Relaxed structures: P-6m2 TaN(10-10) on P21/c ZrO2(110)

9 cells of TaN(10-10) on 2 of ZrO2(110), with [0001] along [1-11]; the film is strained by +3.1% and −1.2% in the plane and −0.4% along its normal. The learned potential PET-MAD placed the film on the substrate, for up to three pairs of terminations. DFT then relaxed up to 6 Å on each side of the interface, with the rest of the substrate held and the rest of the film rigid, and the same atoms of each slab alone.

The interface (45 N, 80 O, 45 Ta and 40 Zr atoms), relaxed in r2SCAN+rVV10:
210
Lattice="4.4875 7.2795 0 -6.1488 7.2795 0 0 0 43.2" pbc="T T F"
O -2.538 4.173 6.81
O -3.368 11.453 6.81
O 0.261 4.269 6.864
O -2.236 7.166 6.94
O 3.083 7.166 6.94
O -0.569 11.549 6.864
O -4.844 7.774 7.146
O 0.474 7.774 7.146
Zr 1.434 2.585 7.183
Zr 0.604 9.865 7.183
Zr -3.781 5.926 7.31
Zr 1.537 5.926 7.31
O -0.243 2.266 8.305
O -1.073 9.546 8.305
Zr -1.214 4.085 8.437
Zr -2.045 11.365 8.437
Zr -1.21 7.501 8.591
Zr 4.108 7.501 8.591
O -3.714 9.987 8.834
O 1.604 9.987 8.834
O 0.057 5.817 8.9
O -0.774 13.097 8.9
O -2.624 5.721 9.016
O 2.694 5.721 9.016
O -2.41 7.93 10.364
O 2.908 7.93 10.364
O -5.063 8.019 10.445
O 0.255 8.019 10.445
O -1.221 3.644 10.534
O -2.052 10.924 10.534
Zr -3.875 6.253 10.675
Zr 1.443 6.253 10.675
Zr -3.778 9.68 10.879
Zr 1.54 9.68 10.879
O 1.437 4.216 11.119
O 0.607 11.495 11.119
O -0.305 5.966 11.848
O -1.136 13.246 11.848
Zr -0.359 0.512 12.156
Zr -1.19 7.791 12.156
Zr -0.304 3.964 12.349
Zr -1.135 11.244 12.349
O -2.964 6.591 12.455
O 2.354 6.591 12.455
O -1.732 2.24 12.617
O 0.927 2.185 12.564
O -2.562 9.519 12.617
O 0.097 9.465 12.564
O -1.591 4.419 14.01
O -2.422 11.699 14.01
O 1.068 4.474 14.063
O 0.237 11.753 14.063
O -1.189 7.347 14.172
O 4.129 7.347 14.172
Zr -3.849 9.974 14.278
Zr 1.469 9.974 14.278
Zr -2.963 6.147 14.471
Zr 2.355 6.147 14.471
O -3.848 7.972 14.779
O 1.47 7.972 14.779
O 0.525 2.43 15.486
O -0.305 9.709 15.486
Zr -0.359 4.255 15.795
Zr -1.19 11.535 15.795
Zr -5.623 7.707 15.987
Zr -0.304 7.707 15.987
O -2.134 3.055 16.094
O -2.964 10.335 16.094
O -4.391 5.928 16.202
O 0.927 5.928 16.202
O -1.732 5.983 16.255
O 3.587 5.983 16.255
O -1.591 8.162 17.648
O 3.727 8.162 17.648
O -4.25 8.217 17.701
O 1.068 8.217 17.701
O -0.358 3.811 17.81
O -1.189 11.09 17.81
Zr -3.018 6.438 17.916
Zr 2.3 6.438 17.916
Zr -2.133 2.611 18.109
Zr -2.964 9.89 18.109
O -3.017 4.436 18.418
O 2.301 4.436 18.418
O -4.818 6.159 19.105
O 0.499 6.168 19.095
Zr -5.686 7.982 19.445
Zr -0.368 8.006 19.408
Zr 0.53 4.172 19.599
Zr -0.293 11.448 19.634
O -2.168 6.824 19.74
O 3.146 6.841 19.778
O -0.907 2.453 19.91
O -4.369 9.661 19.862
O 0.952 9.659 19.86
O -1.738 9.76 19.9
O -3.408 4.592 21.3
O -0.758 4.593 21.256
O 1.903 4.674 21.253
O -1.579 11.92 21.316
O -5.62 7.562 21.429
O -0.375 7.659 21.38
Zr -3.06 10.191 21.547
Zr -2.182 2.934 21.557
Zr -2.1 6.338 21.772
Zr 3.226 6.407 21.837
O -2.883 8.265 22.227
O 2.308 8.301 22.186
O 1.319 2.579 22.739
Zr 0.57 4.521 22.945
O 0.292 9.955 22.975
Zr -0.455 11.84 23.093
O -3.59 6.051 23.246
Zr 0.475 7.856 23.196
O -0.784 6.202 23.322
O 1.702 6.186 23.255
Zr -4.688 7.843 23.275
O -2.62 11.215 23.44
O -1.221 3.437 23.498
O -1.645 13.699 23.567
N 1.073 3.943 25.27
Ta -2.953 11.499 25.325
Ta -1.055 3.426 25.425
N -0.861 11.905 25.446
N 0.114 7.869 25.514
N -0.356 1.404 25.558
N -4.025 7.244 25.568
N -2.479 9.485 25.593
N 1.497 10.296 25.644
N -1.487 5.447 25.691
N 2.614 6.215 25.727
Ta -1.985 7.515 26.247
Ta -1.532 13.962 26.249
Ta -3.451 5.089 26.259
Ta 0.58 5.847 26.288
Ta 2.127 8.272 26.319
Ta -4.53 9.198 26.297
Ta -0.447 9.915 26.252
N 0.283 11.157 27.948
N -1.674 2.2 28.027
N -0.084 4.747 28.046
N -2.714 6.301 27.958
N 1.341 7.094 27.979
N -5.256 7.938 27.965
N -1.202 8.736 27.952
N -3.805 10.304 28.037
N -2.192 12.826 28.026
Ta 0.358 2.678 28.783
Ta -2.134 4.259 28.787
Ta 1.899 5.077 28.793
Ta -4.722 5.901 28.8
Ta -0.67 6.701 28.801
Ta 3.376 7.512 28.813
Ta -3.24 8.339 28.799
Ta 0.821 9.135 28.804
Ta -1.761 10.772 28.774
N -0.371 1.452 30.485
N 1.125 3.878 30.485
N -1.424 5.496 30.485
N 2.62 6.305 30.485
N -3.972 7.114 30.485
N 0.072 7.923 30.485
N -2.476 9.54 30.485
N 1.568 10.349 30.485
N -0.98 11.967 30.485
Ta -0.9 3.474 31.323
Ta -3.448 5.092 31.323
Ta 0.596 5.901 31.323
Ta -1.953 7.519 31.323
Ta 2.091 8.327 31.323
Ta -4.501 9.136 31.323
Ta -0.457 9.945 31.323
Ta -3.005 11.563 31.323
Ta -1.509 13.989 31.323
N -1.65 2.262 33
N -0.154 4.688 33
N -2.702 6.306 33
N 1.342 7.115 33
N -5.251 7.924 33
N -1.207 8.732 33
N -3.755 10.35 33
N 0.289 11.159 33
N -2.259 12.777 33
Ta 0.373 2.666 33.846
Ta -2.176 4.284 33.846
Ta 1.868 5.093 33.846
Ta -4.724 5.902 33.846
Ta -0.68 6.71 33.846
Ta 3.364 7.519 33.846
Ta -3.228 8.328 33.846
Ta 0.816 9.137 33.846
Ta -1.732 10.755 33.846
N -0.377 1.453 35.533
N 1.119 3.88 35.533
N -1.429 5.498 35.533
N 2.615 6.306 35.533
N -3.978 7.115 35.533
N 0.067 7.924 35.533
N -2.482 9.542 35.533
N 1.562 10.351 35.533
N -0.986 11.968 35.533
Ta -0.902 3.479 36.336
Ta -3.45 5.097 36.336
Ta 0.594 5.906 36.336
Ta -1.954 7.524 36.336
Ta 2.09 8.332 36.336
Ta -4.503 9.141 36.336
Ta -0.458 9.95 36.336
Ta -3.007 11.568 36.336
Ta -1.511 13.994 36.336

The strained slab of P-6m2 TaN(10-10) alone (45 N and 45 Ta atoms), relaxed in r2SCAN+rVV10:
90
Lattice="4.4875 7.2795 0 -6.1488 7.2795 0 0 0 24" pbc="T T F"
N -0.379 1.435 6.662
N 1.117 3.862 6.662
N -1.431 5.48 6.662
N 2.613 6.288 6.662
N -3.979 7.097 6.663
N 0.065 7.906 6.662
N -2.484 9.524 6.663
N 1.561 10.333 6.662
N -0.988 11.95 6.663
Ta -0.905 3.458 7.248
Ta -3.453 5.076 7.248
Ta 0.591 5.884 7.248
Ta -1.957 7.502 7.248
Ta 2.087 8.311 7.248
Ta -4.506 9.12 7.248
Ta -0.462 9.929 7.248
Ta -3.01 11.546 7.248
Ta -1.514 13.973 7.248
N -1.653 2.244 8.997
N -0.157 4.671 8.997
N -2.705 6.289 8.997
N 1.339 7.098 8.997
N -5.254 7.906 8.997
N -1.21 8.715 8.996
N -3.758 10.333 8.996
N 0.286 11.142 8.997
N -2.262 12.759 8.997
Ta 0.369 2.649 9.825
Ta -2.179 4.266 9.825
Ta 1.865 5.075 9.825
Ta -4.727 5.884 9.825
Ta -0.683 6.693 9.825
Ta 3.361 7.502 9.825
Ta -3.232 8.311 9.825
Ta 0.812 9.12 9.825
Ta -1.736 10.737 9.825
N -0.378 1.435 11.516
N 1.117 3.862 11.516
N -1.431 5.48 11.516
N 2.613 6.288 11.516
N -3.979 7.097 11.516
N 0.065 7.906 11.516
N -2.483 9.524 11.516
N 1.561 10.333 11.516
N -0.987 11.95 11.516
Ta -0.907 3.458 12.354
Ta -3.455 5.076 12.354
Ta 0.589 5.885 12.354
Ta -1.96 7.502 12.354
Ta 2.084 8.311 12.354
Ta -4.508 9.12 12.354
Ta -0.464 9.929 12.354
Ta -3.012 11.546 12.354
Ta -1.516 13.973 12.354
N -1.657 2.245 14.032
N -0.161 4.672 14.032
N -2.709 6.29 14.032
N 1.335 7.098 14.032
N -5.258 7.907 14.032
N -1.214 8.716 14.032
N -3.762 10.334 14.032
N 0.282 11.143 14.032
N -2.266 12.76 14.032
Ta 0.365 2.65 14.877
Ta -2.183 4.268 14.877
Ta 1.861 5.077 14.877
Ta -4.731 5.885 14.877
Ta -0.687 6.694 14.877
Ta 3.357 7.503 14.877
Ta -3.235 8.312 14.877
Ta 0.809 9.121 14.877
Ta -1.739 10.738 14.877
N -0.384 1.437 16.565
N 1.112 3.864 16.565
N -1.436 5.481 16.565
N 2.608 6.29 16.565
N -3.985 7.099 16.565
N 0.06 7.908 16.565
N -2.489 9.525 16.565
N 1.555 10.334 16.565
N -0.993 11.952 16.565
Ta -0.909 3.463 17.368
Ta -3.457 5.081 17.368
Ta 0.587 5.889 17.368
Ta -1.961 7.507 17.368
Ta 2.083 8.316 17.368
Ta -4.51 9.125 17.368
Ta -0.465 9.934 17.368
Ta -3.014 11.551 17.368
Ta -1.518 13.978 17.368
